Relaxed structures from a DFT study of the etch step *AlBr + *Br → AlBr2(g) (the Al is an adatom, and takes Br from the terrace) on NiAl(110) with 4.3 Br per nm² on its terrace

They can include metastable forms and reference structures, such as a clean host or a free molecule. Learned potentials proposed many of the starting structures, and made any amorphous part.

A slab (Al33Br5Ni32), relaxed in r2SCAN+rVV10 with the first 32 atoms held:
70
Lattice="11.4299 0 0 -5.7149 8.0822 0 0 0 22.5" pbc="T T F"
Al 1.429 0 6
Al 4.286 0 6
Al 7.144 0 6
Al 10.001 0 6
Ni 0 2.021 6
Ni 2.857 2.021 6
Ni 5.715 2.021 6
Ni 8.572 2.021 6
Al -1.429 4.041 6
Al 1.429 4.041 6
Al 4.286 4.041 6
Al 7.144 4.041 6
Ni -2.857 6.062 6
Ni 0 6.062 6
Ni 2.857 6.062 6
Ni 5.715 6.062 6
Ni 0 0 8.021
Ni 2.857 0 8.021
Ni 5.715 0 8.021
Ni 8.572 0 8.021
Al -1.429 2.021 8.021
Al 1.429 2.021 8.021
Al 4.286 2.021 8.021
Al 7.144 2.021 8.021
Ni -2.857 4.041 8.021
Ni 0 4.041 8.021
Ni 2.858 4.041 8.021
Ni 5.715 4.041 8.021
Al -4.286 6.062 8.021
Al -1.429 6.062 8.021
Al 1.429 6.062 8.021
Al 4.286 6.062 8.021
Ni -0.002 2.001 10.02
Ni 2.851 2.023 10.029
Al -1.424 4.01 10.048
Al 1.402 4.028 10.004
Al 4.292 4.033 10.008
Al 7.165 4.003 10.023
Ni -0.012 6.061 10.045
Al 4.297 8.041 10.048
Al -4.294 8.054 10.032
Al -1.446 8.073 9.973
Al 1.437 8.053 10.03
Ni 5.699 1.998 10.073
Ni 8.597 1.984 10.077
Ni -2.842 6.035 10.054
Ni 2.84 6.031 10.077
Ni 5.732 6.018 10.083
Ni 5.709 3.997 11.926
Ni -2.813 8.022 11.919
Ni -0.089 8.058 11.895
Al 1.418 1.946 12.017
Al 7.15 1.926 12.03
Ni 2.815 4.013 11.956
Ni 8.58 4.018 12.006
Ni 2.882 8.073 11.995
Ni 5.715 8.062 11.995
Al -1.371 2.011 12.096
Al 4.224 2.09 12.078
Ni 0.064 4.01 12.05
Al -1.406 5.941 12.081
Al -4.259 6.048 12.085
Al 4.282 5.97 12.101
Al 1.404 6.08 12.103
Al 1.538 3.969 13.886
Br 4.265 0.422 13.991
Br 7.128 3.353 14.033
Br 5.939 6.884 14.167
Br 2.254 7.276 14.234
Br 1.601 3.713 16.113

A slab (Al33Br5Ni32), relaxed in r2SCAN+rVV10 with the first 32 atoms held:
70
Lattice="11.4299 0 0 -5.7149 8.0822 0 0 0 22.5" pbc="T T F"
Al 1.429 0 6
Al 4.286 0 6
Al 7.144 0 6
Al 10.001 0 6
Ni 0 2.021 6
Ni 2.857 2.021 6
Ni 5.715 2.021 6
Ni 8.572 2.021 6
Al -1.429 4.041 6
Al 1.429 4.041 6
Al 4.286 4.041 6
Al 7.144 4.041 6
Ni -2.857 6.062 6
Ni 0 6.062 6
Ni 2.857 6.062 6
Ni 5.715 6.062 6
Ni 0 0 8.021
Ni 2.857 0 8.021
Ni 5.715 0 8.021
Ni 8.572 0 8.021
Al -1.429 2.021 8.021
Al 1.429 2.021 8.021
Al 4.286 2.021 8.021
Al 7.144 2.021 8.021
Ni -2.857 4.041 8.021
Ni 0 4.041 8.021
Ni 2.858 4.041 8.021
Ni 5.715 4.041 8.021
Al -4.286 6.062 8.021
Al -1.429 6.062 8.021
Al 1.429 6.062 8.021
Al 4.286 6.062 8.021
Al 1.43 0.004 10.048
Al 4.282 0.025 10.03
Al 7.14 0.027 9.986
Al 10.001 0.001 10.02
Ni -0.002 2.008 10.015
Al 1.406 4.043 9.999
Al -1.409 4.055 10.033
Al 4.283 4.052 10.024
Al 7.154 4.075 10.027
Ni 0.007 6.085 10.002
Ni 2.858 6.073 10.045
Ni 2.856 2.038 10.067
Ni 5.704 2.049 10.086
Ni 8.578 2.045 10.058
Ni -2.831 6.079 10.077
Ni 5.689 6.058 10.112
Ni 5.726 0 11.917
Ni 8.55 0.032 11.899
Ni 11.378 0.009 11.984
Al 1.4 1.977 12.043
Al 7.146 2.076 12.04
Ni -2.8 4.032 11.974
Ni 5.679 4.038 11.966
Ni 2.804 4.07 11.957
Al 1.413 6.083 11.995
Ni -2.816 8.052 12.003
Al -1.383 2.082 12.066
Al 4.238 2.096 12.147
Ni 0.058 4.035 12.053
Al -1.358 6.036 12.081
Al -4.258 6.117 12.051
Al 4.217 6.013 12.17
Al 1.517 4.076 13.881
Br 7.033 0.574 14.022
Br 7.155 4.533 13.994
Br 3.193 0.926 14.228
Br 4.894 7.35 14.194
Br 1.589 4.282 16.113

A slab (Al33Br5Ni32), relaxed in r2SCAN+rVV10 with the first 32 atoms held:
70
Lattice="11.4299 0 0 -5.7149 8.0822 0 0 0 22.5" pbc="T T F"
Al 1.429 0 6
Al 4.286 0 6
Al 7.144 0 6
Al 10.001 0 6
Ni 0 2.021 6
Ni 2.857 2.021 6
Ni 5.715 2.021 6
Ni 8.572 2.021 6
Al -1.429 4.041 6
Al 1.429 4.041 6
Al 4.286 4.041 6
Al 7.144 4.041 6
Ni -2.857 6.062 6
Ni 0 6.062 6
Ni 2.857 6.062 6
Ni 5.715 6.062 6
Ni 0 0 8.021
Ni 2.857 0 8.021
Ni 5.715 0 8.021
Ni 8.572 0 8.021
Al -1.429 2.021 8.021
Al 1.429 2.021 8.021
Al 4.286 2.021 8.021
Al 7.144 2.021 8.021
Ni -2.857 4.041 8.021
Ni 0 4.041 8.021
Ni 2.858 4.041 8.021
Ni 5.715 4.041 8.021
Al -4.286 6.062 8.021
Al -1.429 6.062 8.021
Al 1.429 6.062 8.021
Al 4.286 6.062 8.021
Ni 0.011 1.993 10.035
Ni 2.845 1.996 10.01
Al -1.427 3.985 10.049
Al 1.419 4.013 10.002
Al 4.291 4.009 10.005
Al 7.154 3.987 10.021
Al -4.294 8.035 10.03
Al -1.445 8.044 9.975
Al 1.435 8.033 10.035
Al 4.297 8.039 10.046
Ni 5.713 1.968 10.057
Ni 8.58 1.971 10.091
Ni -2.83 6.006 10.081
Ni -0.023 6.032 10.07
Ni 2.851 6.022 10.064
Ni 5.722 6.006 10.068
Ni 5.693 3.971 11.925
Ni -2.824 8.048 11.915
Ni -0.093 8.075 11.905
Al 1.439 1.921 12.045
Al 4.229 2.043 12.031
Ni 0.08 3.98 12.028
Ni 2.831 3.98 11.965
Ni 8.563 3.99 11.996
Ni 5.712 8.042 11.991
Ni 2.889 8.052 11.997
Al 7.131 1.897 12.062
Al -1.37 1.993 12.099
Al -1.403 5.89 12.14
Al 4.283 5.95 12.095
Al 7.153 6.019 12.056
Al 1.426 6.053 12.073
Al 1.513 3.971 13.884
Br 7.177 3.346 14.046
Br -1.477 7.614 13.997
Br 5.963 6.85 14.154
Br 2.278 7.21 14.228
Br 1.527 3.754 16.117

A slab (Al32Br3Ni32), relaxed in r2SCAN+rVV10 with the first 32 atoms held:
67
Lattice="11.4299 0 0 -5.7149 8.0822 0 0 0 22.5" pbc="T T F"
Al 1.429 0 6
Al 4.286 0 6
Al 7.144 0 6
Al 10.001 0 6
Ni 0 2.021 6
Ni 2.857 2.021 6
Ni 5.715 2.021 6
Ni 8.572 2.021 6
Al -1.429 4.041 6
Al 1.429 4.041 6
Al 4.286 4.041 6
Al 7.144 4.041 6
Ni -2.857 6.062 6
Ni 0 6.062 6
Ni 2.857 6.062 6
Ni 5.715 6.062 6
Ni 0 0 8.021
Ni 2.857 0 8.021
Ni 5.715 0 8.021
Ni 8.572 0 8.021
Al -1.429 2.021 8.021
Al 1.429 2.021 8.021
Al 4.286 2.021 8.021
Al 7.144 2.021 8.021
Ni -2.857 4.041 8.021
Ni 0 4.041 8.021
Ni 2.858 4.041 8.021
Ni 5.715 4.041 8.021
Al -4.286 6.062 8.021
Al -1.429 6.062 8.021
Al 1.429 6.062 8.021
Al 4.286 6.062 8.021
Ni 0.01 1.993 10.028
Ni 2.851 1.98 10.006
Ni 8.559 2.008 10.038
Al -1.433 4.005 10.041
Al 1.432 4.021 10.01
Al 4.283 4.027 10.022
Al 7.144 4.017 10.017
Ni -0.007 6.042 10.045
Ni 2.851 6.045 9.995
Al 1.42 8.048 10.027
Al -1.421 8.055 10.001
Al 4.303 8.062 10.033
Ni 5.727 1.995 10.056
Ni -2.843 6.039 10.083
Ni 5.713 6.032 10.081
Al -4.294 8.058 10.055
Ni 2.919 0.035 11.931
Ni 0.04 4.004 11.932
Ni 2.834 4.027 11.932
Ni 5.705 4.017 11.938
Ni 2.863 8.036 11.909
Ni 11.398 0.02 12.011
Al 4.254 2.077 12.024
Ni 8.55 4.03 11.981
Ni -0.008 8.058 11.958
Al 7.161 1.884 12.104
Al -1.416 2.007 12.085
Al 1.437 2.029 12.105
Al -1.398 5.928 12.116
Al 1.457 6.026 12.123
Al 4.239 6.01 12.107
Al -4.289 6.079 12.071
Br 7.15 3.455 14.028
Br -1.501 7.611 14.008
Br 6.065 6.963 14.187

A slab (Al32Br3Ni32), relaxed in r2SCAN+rVV10 with the first 32 atoms held:
67
Lattice="11.4299 0 0 -5.7149 8.0822 0 0 0 22.5" pbc="T T F"
Al 1.429 0 6
Al 4.286 0 6
Al 7.144 0 6
Al 10.001 0 6
Ni 0 2.021 6
Ni 2.857 2.021 6
Ni 5.715 2.021 6
Ni 8.572 2.021 6
Al -1.429 4.041 6
Al 1.429 4.041 6
Al 4.286 4.041 6
Al 7.144 4.041 6
Ni -2.857 6.062 6
Ni 0 6.062 6
Ni 2.857 6.062 6
Ni 5.715 6.062 6
Ni 0 0 8.021
Ni 2.857 0 8.021
Ni 5.715 0 8.021
Ni 8.572 0 8.021
Al -1.429 2.021 8.021
Al 1.429 2.021 8.021
Al 4.286 2.021 8.021
Al 7.144 2.021 8.021
Ni -2.857 4.041 8.021
Ni 0 4.041 8.021
Ni 2.858 4.041 8.021
Ni 5.715 4.041 8.021
Al -4.286 6.062 8.021
Al -1.429 6.062 8.021
Al 1.429 6.062 8.021
Al 4.286 6.062 8.021
Ni -0.001 2.017 10.022
Ni 2.859 2.016 10.023
Al -1.422 4.033 10.026
Al 4.279 4.032 10.026
Ni -2.858 6.041 10.027
Ni 5.715 6.041 10.027
Ni 0.004 6.053 10.037
Ni 2.854 6.053 10.037
Al -4.286 8.065 9.995
Al -1.424 8.065 10.028
Al 1.429 8.081 10.019
Al 4.282 8.065 10.028
Ni 5.7 2.014 10.071
Ni 8.588 2.014 10.071
Al 1.429 4.025 10.057
Al 7.144 4.045 10.055
Ni -5.664 8.06 11.923
Ni -2.908 8.06 11.922
Al 7.144 2.101 12.03
Ni -0.014 4.045 11.995
Ni 2.871 4.045 11.994
Ni -2.828 4.064 11.984
Ni 5.686 4.064 11.984
Ni 0.014 8.048 11.98
Ni 2.844 8.048 11.979
Al 4.238 1.905 12.068
Al 10.049 1.905 12.068
Al 1.429 1.986 12.076
Al 1.429 5.985 12.056
Al -1.447 6.132 12.061
Al 4.304 6.131 12.061
Al 7.143 6.054 12.136
Br 7.144 0.593 14.021
Br -1.474 3.491 14.027
Br 4.331 3.489 14.027

A slab (Al32Br3Ni32), relaxed in r2SCAN+rVV10 with the first 32 atoms held:
67
Lattice="11.4299 0 0 -5.7149 8.0822 0 0 0 22.5" pbc="T T F"
Al 1.429 0 6
Al 4.286 0 6
Al 7.144 0 6
Al 10.001 0 6
Ni 0 2.021 6
Ni 2.857 2.021 6
Ni 5.715 2.021 6
Ni 8.572 2.021 6
Al -1.429 4.041 6
Al 1.429 4.041 6
Al 4.286 4.041 6
Al 7.144 4.041 6
Ni -2.857 6.062 6
Ni 0 6.062 6
Ni 2.857 6.062 6
Ni 5.715 6.062 6
Ni 0 0 8.021
Ni 2.857 0 8.021
Ni 5.715 0 8.021
Ni 8.572 0 8.021
Al -1.429 2.021 8.021
Al 1.429 2.021 8.021
Al 4.286 2.021 8.021
Al 7.144 2.021 8.021
Ni -2.857 4.041 8.021
Ni 0 4.041 8.021
Ni 2.858 4.041 8.021
Ni 5.715 4.041 8.021
Al -4.286 6.062 8.021
Al -1.429 6.062 8.021
Al 1.429 6.062 8.021
Al 4.286 6.062 8.021
Al 1.412 0.001 9.997
Ni -0.011 2.031 10.018
Ni 2.861 2.019 10.047
Ni 8.584 2.018 10.022
Al -1.434 4.048 10.026
Al 4.295 4.022 10.022
Ni 2.863 6.042 10.05
Ni 5.72 6.043 10.003
Ni -2.867 6.057 10.035
Al -1.424 8.077 10.03
Al 1.441 8.068 10.017
Al 4.282 8.075 10.024
Ni 5.711 2.004 10.061
Al 1.428 4.021 10.058
Al 7.145 4.041 10.055
Ni -0.001 6.059 10.088
Ni -5.686 8.075 11.934
Ni -2.927 8.077 11.913
Ni 5.745 0.011 11.974
Ni 8.575 0.008 11.979
Al 7.167 2.072 12.026
Ni -0.028 4.002 11.987
Ni 2.896 4.04 11.982
Ni 8.586 4.017 11.994
Ni 5.707 4.055 11.989
Al 4.328 6.125 12.028
Al 4.264 1.903 12.105
Al 10.017 1.935 12.061
Al 1.404 2.001 12.105
Al 1.455 5.96 12.066
Al 7.119 6.069 12.106
Al -1.479 6.162 12.069
Br 4.27 3.544 14.039
Br -1.388 4.584 14.028
Br 1.37 7.516 14.035

A slab (Al32Br3Ni32), relaxed in r2SCAN+rVV10 with the first 32 atoms held:
67
Lattice="11.4299 0 0 -5.7149 8.0822 0 0 0 22.5" pbc="T T F"
Al 1.429 0 6
Al 4.286 0 6
Al 7.144 0 6
Al 10.001 0 6
Ni 0 2.021 6
Ni 2.857 2.021 6
Ni 5.715 2.021 6
Ni 8.572 2.021 6
Al -1.429 4.041 6
Al 1.429 4.041 6
Al 4.286 4.041 6
Al 7.144 4.041 6
Ni -2.857 6.062 6
Ni 0 6.062 6
Ni 2.857 6.062 6
Ni 5.715 6.062 6
Ni 0 0 8.021
Ni 2.857 0 8.021
Ni 5.715 0 8.021
Ni 8.572 0 8.021
Al -1.429 2.021 8.021
Al 1.429 2.021 8.021
Al 4.286 2.021 8.021
Al 7.144 2.021 8.021
Ni -2.857 4.041 8.021
Ni 0 4.041 8.021
Ni 2.858 4.041 8.021
Ni 5.715 4.041 8.021
Al -4.286 6.062 8.021
Al -1.429 6.062 8.021
Al 1.429 6.062 8.021
Al 4.286 6.062 8.021
Al 1.423 0.006 10.031
Al 4.303 -0.001 9.997
Al 7.147 0.007 10.023
Al 9.99 0.014 10.017
Ni 2.868 2.026 10.035
Ni 5.711 2.04 10.004
Ni 8.566 2.04 10.049
Al 1.434 4.034 10.026
Al 7.135 4.061 10.023
Ni -2.861 6.064 10.046
Ni 0.011 6.051 10.017
Ni 2.846 6.064 10.022
Ni 0 2.024 10.088
Al 4.285 4.042 10.055
Al -1.428 4.061 10.057
Ni 5.72 6.078 10.062
Ni 2.926 0.006 11.915
Ni 5.687 0.008 11.933
Al 7.103 1.958 12.029
Ni 5.723 4.028 11.99
Ni 8.536 4.043 11.982
Ni 0.027 4.081 11.986
Ni 2.844 4.065 11.993
Al 4.263 6.011 12.027
Ni 2.853 8.074 11.978
Ni 5.684 8.072 11.976
Al 1.478 1.922 12.069
Al 4.311 2.014 12.107
Al -1.455 2.122 12.065
Al -1.404 6.083 12.105
Al 1.412 6.147 12.061
Al -4.264 6.181 12.104
Br 10.052 0.57 14.035
Br 1.388 3.499 14.027
Br 7.163 4.544 14.038

A slab (Al32Br3Ni32), relaxed in r2SCAN+rVV10 with the first 32 atoms held:
67
Lattice="11.4299 0 0 -5.7149 8.0822 0 0 0 22.5" pbc="T T F"
Al 1.429 0 6
Al 4.286 0 6
Al 7.144 0 6
Al 10.001 0 6
Ni 0 2.021 6
Ni 2.857 2.021 6
Ni 5.715 2.021 6
Ni 8.572 2.021 6
Al -1.429 4.041 6
Al 1.429 4.041 6
Al 4.286 4.041 6
Al 7.144 4.041 6
Ni -2.857 6.062 6
Ni 0 6.062 6
Ni 2.857 6.062 6
Ni 5.715 6.062 6
Ni 0 0 8.021
Ni 2.857 0 8.021
Ni 5.715 0 8.021
Ni 8.572 0 8.021
Al -1.429 2.021 8.021
Al 1.429 2.021 8.021
Al 4.286 2.021 8.021
Al 7.144 2.021 8.021
Ni -2.857 4.041 8.021
Ni 0 4.041 8.021
Ni 2.858 4.041 8.021
Ni 5.715 4.041 8.021
Al -4.286 6.062 8.021
Al -1.429 6.062 8.021
Al 1.429 6.062 8.021
Al 4.286 6.062 8.021
Ni 0.01 1.99 10.013
Ni 2.847 1.99 10.013
Al -1.429 4.015 10.02
Al 1.429 4.017 10.008
Al 4.287 4.015 10.021
Al 7.144 4.002 10.02
Ni -2.861 6.032 10.045
Ni 5.719 6.032 10.045
Ni 0.016 6.051 10.034
Ni 2.841 6.051 10.034
Al -4.286 8.057 10.03
Al 1.429 8.055 10.028
Ni 5.705 1.992 10.065
Ni 8.583 1.992 10.065
Al -1.437 8.056 10.056
Al 4.294 8.056 10.056
Ni -0.002 4.004 11.924
Ni 2.859 4.003 11.923
Al 7.144 1.979 12.034
Ni -2.819 4.023 11.964
Ni 5.677 4.023 11.965
Al 7.143 5.992 12.026
Ni -2.867 8.065 11.991
Ni -0.009 8.069 11.983
Ni 2.867 8.069 11.982
Ni 5.723 8.065 11.991
Al -1.379 1.988 12.096
Al 4.237 1.988 12.096
Al 1.429 2.065 12.073
Al 1.429 5.929 12.118
Al -1.407 6.009 12.065
Al 4.264 6.009 12.065
Br 7.146 3.453 14.043
Br -4.283 7.452 14.049
Br 1.43 7.603 14.026

A slab (Al32Br3Ni32), relaxed in r2SCAN+rVV10 with the first 32 atoms held:
67
Lattice="11.4299 0 0 -5.7149 8.0822 0 0 0 22.5" pbc="T T F"
Al 1.429 0 6
Al 4.286 0 6
Al 7.144 0 6
Al 10.001 0 6
Ni 0 2.021 6
Ni 2.857 2.021 6
Ni 5.715 2.021 6
Ni 8.572 2.021 6
Al -1.429 4.041 6
Al 1.429 4.041 6
Al 4.286 4.041 6
Al 7.144 4.041 6
Ni -2.857 6.062 6
Ni 0 6.062 6
Ni 2.857 6.062 6
Ni 5.715 6.062 6
Ni 0 0 8.021
Ni 2.857 0 8.021
Ni 5.715 0 8.021
Ni 8.572 0 8.021
Al -1.429 2.021 8.021
Al 1.429 2.021 8.021
Al 4.286 2.021 8.021
Al 7.144 2.021 8.021
Ni -2.857 4.041 8.021
Ni 0 4.041 8.021
Ni 2.858 4.041 8.021
Ni 5.715 4.041 8.021
Al -4.286 6.062 8.021
Al -1.429 6.062 8.021
Al 1.429 6.062 8.021
Al 4.286 6.062 8.021
Al 1.428 0.026 10.02
Al 4.286 0.024 10.008
Al 7.144 0.026 10.02
Al 10.001 0.039 10.02
Ni 2.868 2.051 10.013
Ni 5.705 2.052 10.013
Al -1.429 4.068 10.028
Al 4.286 4.066 10.03
Ni -2.84 6.073 10.035
Ni -0.017 6.073 10.035
Ni 2.862 6.091 10.045
Ni 5.711 6.091 10.045
Ni 0.011 2.05 10.065
Ni 8.562 2.05 10.065
Al 1.437 4.067 10.056
Al 7.135 4.067 10.056
Ni 2.855 0.038 11.923
Ni 5.718 0.038 11.923
Ni 0.039 0.018 11.964
Ni 8.534 0.018 11.964
Al -1.429 2.062 12.035
Ni 0.011 4.054 11.982
Ni 2.868 4.058 11.991
Ni 5.705 4.058 11.991
Ni 8.562 4.054 11.982
Al 4.286 6.132 12.027
Al 4.286 1.976 12.073
Al 1.478 2.053 12.096
Al 7.094 2.053 12.096
Al -4.264 6.115 12.065
Al 1.407 6.114 12.065
Al -1.429 6.195 12.119
Br 10.002 0.589 14.043
Br -1.429 4.519 14.026
Br 4.286 4.669 14.049

A slab (Al33Br5Ni32), relaxed in r2SCAN+rVV10 with the first 32 atoms held:
70
Lattice="11.4299 0 0 -5.7149 8.0822 0 0 0 22.5" pbc="T T F"
Al 1.429 0 6
Al 4.286 0 6
Al 7.144 0 6
Al 10.001 0 6
Ni 0 2.021 6
Ni 2.857 2.021 6
Ni 5.715 2.021 6
Ni 8.572 2.021 6
Al -1.429 4.041 6
Al 1.429 4.041 6
Al 4.286 4.041 6
Al 7.144 4.041 6
Ni -2.857 6.062 6
Ni 0 6.062 6
Ni 2.857 6.062 6
Ni 5.715 6.062 6
Ni 0 0 8.021
Ni 2.857 0 8.021
Ni 5.715 0 8.021
Ni 8.572 0 8.021
Al -1.429 2.021 8.021
Al 1.429 2.021 8.021
Al 4.286 2.021 8.021
Al 7.144 2.021 8.021
Ni -2.857 4.041 8.021
Ni 0 4.041 8.021
Ni 2.858 4.041 8.021
Ni 5.715 4.041 8.021
Al -4.286 6.062 8.021
Al -1.429 6.062 8.021
Al 1.429 6.062 8.021
Al 4.286 6.062 8.021
Ni 0.003 2.02 10.045
Ni 8.569 2.02 10.046
Al -1.429 4.043 10.024
Al 1.427 4.025 10.031
Al 4.286 4.028 9.982
Al 7.145 4.025 10.031
Ni 2.856 6.047 10.033
Ni 5.716 6.047 10.033
Al -4.297 8.076 10.007
Al -1.429 8.078 10.044
Al 1.44 8.076 10.006
Al 4.286 8.08 10.046
Ni 2.87 2.012 10.062
Ni 5.703 2.012 10.061
Ni 0.026 6.05 10.078
Ni -2.884 6.05 10.078
Ni 0.027 0.026 11.982
Ni 2.8 0.003 11.952
Ni 5.772 0.003 11.952
Ni 8.546 0.027 11.982
Ni -0.011 4.009 11.988
Ni 2.955 4.026 11.971
Ni 5.618 4.026 11.971
Ni 8.584 4.008 11.988
Al -1.429 6.142 12.022
Al 4.286 6.11 12.031
Al 10.002 1.953 12.058
Al 1.452 2.104 12.069
Al 7.12 2.104 12.069
Al 1.488 5.937 12.083
Al 7.084 5.936 12.083
Al 4.286 1.927 12.172
Al 4.285 4.064 13.987
Br -1.432 4.654 14.017
Br -4.222 7.559 13.996
Br 1.366 7.56 13.996
Br 4.284 1.97 15.065
Br 4.283 5.694 15.588

A slab (Al33Br5Ni32), relaxed in r2SCAN+rVV10 with the first 32 atoms held:
70
Lattice="11.4299 0 0 -5.7149 8.0822 0 0 0 22.5" pbc="T T F"
Al 1.429 0 6
Al 4.286 0 6
Al 7.144 0 6
Al 10.001 0 6
Ni 0 2.021 6
Ni 2.857 2.021 6
Ni 5.715 2.021 6
Ni 8.572 2.021 6
Al -1.429 4.041 6
Al 1.429 4.041 6
Al 4.286 4.041 6
Al 7.144 4.041 6
Ni -2.857 6.062 6
Ni 0 6.062 6
Ni 2.857 6.062 6
Ni 5.715 6.062 6
Ni 0 0 8.021
Ni 2.857 0 8.021
Ni 5.715 0 8.021
Ni 8.572 0 8.021
Al -1.429 2.021 8.021
Al 1.429 2.021 8.021
Al 4.286 2.021 8.021
Al 7.144 2.021 8.021
Ni -2.857 4.041 8.021
Ni 0 4.041 8.021
Ni 2.858 4.041 8.021
Ni 5.715 4.041 8.021
Al -4.286 6.062 8.021
Al -1.429 6.062 8.021
Al 1.429 6.062 8.021
Al 4.286 6.062 8.021
Al 4.279 0.007 10.009
Ni 0.011 2.01 10.017
Al -1.433 4.033 10.021
Al 1.418 4.042 9.983
Al 4.284 4.035 10.041
Al 7.154 4.026 10.023
Ni -2.839 6.053 10.029
Ni -0.003 6.061 10.039
Al -4.283 8.069 10.042
Al 1.43 8.071 10.046
Al 4.294 8.061 10.006
Ni 2.848 2.028 10.053
Ni 5.702 2.024 10.098
Ni 8.583 2.005 10.055
Ni 2.859 6.047 10.072
Ni 5.696 6.036 10.073
Ni 8.63 0.014 11.965
Al -1.379 2.088 12.031
Ni -2.845 4.047 11.986
Ni 0.065 4.028 11.962
Ni 2.729 4.034 11.983
Ni 5.745 4.049 11.983
Al -4.263 6.103 12.023
Ni -2.825 8.034 11.979
Ni -0.046 8.059 11.961
Ni 5.694 8.073 11.964
Al 1.407 1.945 12.08
Al 7.169 1.92 12.063
Al 4.224 2.132 12.09
Al 4.252 5.927 12.131
Al -1.404 5.964 12.066
Al 1.407 6.119 12.099
Br 4.349 0.502 13.994
Br 7.102 3.462 14.032
Al 1.369 4.023 13.996
Br 4.315 7.63 14.002
Br 1.256 5.945 15.283
Br 1.288 2.179 15.377

A slab (Al33Br5Ni32), relaxed in r2SCAN+rVV10 with the first 32 atoms held:
70
Lattice="11.4299 0 0 -5.7149 8.0822 0 0 0 22.5" pbc="T T F"
Al 1.429 0 6
Al 4.286 0 6
Al 7.144 0 6
Al 10.001 0 6
Ni 0 2.021 6
Ni 2.857 2.021 6
Ni 5.715 2.021 6
Ni 8.572 2.021 6
Al -1.429 4.041 6
Al 1.429 4.041 6
Al 4.286 4.041 6
Al 7.144 4.041 6
Ni -2.857 6.062 6
Ni 0 6.062 6
Ni 2.857 6.062 6
Ni 5.715 6.062 6
Ni 0 0 8.021
Ni 2.857 0 8.021
Ni 5.715 0 8.021
Ni 8.572 0 8.021
Al -1.429 2.021 8.021
Al 1.429 2.021 8.021
Al 4.286 2.021 8.021
Al 7.144 2.021 8.021
Ni -2.857 4.041 8.021
Ni 0 4.041 8.021
Ni 2.858 4.041 8.021
Ni 5.715 4.041 8.021
Al -4.286 6.062 8.021
Al -1.429 6.062 8.021
Al 1.429 6.062 8.021
Al 4.286 6.062 8.021
Ni 0.027 2.003 10.046
Ni 2.83 2.003 10.046
Al -1.429 4.01 10.03
Al 1.429 4.029 9.983
Al 4.286 4.01 10.03
Al 7.144 4.013 10.018
Al -4.287 8.053 10.04
Al -1.432 8.064 10.005
Al 1.429 8.056 10.048
Al 4.29 8.064 10.005
Ni 5.719 1.997 10.074
Ni 8.569 1.998 10.073
Ni -2.823 6.026 10.054
Ni -0.016 6.039 10.05
Ni 2.873 6.038 10.05
Ni 5.681 6.026 10.055
Al -1.382 2.075 12.035
Al 4.238 2.074 12.034
Ni 0.094 4.007 11.973
Ni 2.763 4.006 11.973
Ni 5.728 4.023 11.979
Ni 8.559 4.025 11.98
Al -4.286 6.079 11.987
Al 1.429 6.089 12.033
Ni -2.825 8.048 11.958
Ni 5.681 8.048 11.958
Ni -0.047 8.079 11.971
Ni 2.906 8.078 11.972
Al 7.145 1.898 12.103
Al -1.395 5.911 12.124
Al 4.252 5.91 12.124
Al 1.428 1.908 12.172
Br 7.138 3.502 14.042
Al 1.43 4.043 13.991
Br -1.45 7.599 14.005
Br 4.311 7.592 14.006
Br 1.427 1.96 15.084
Br 1.427 5.685 15.581
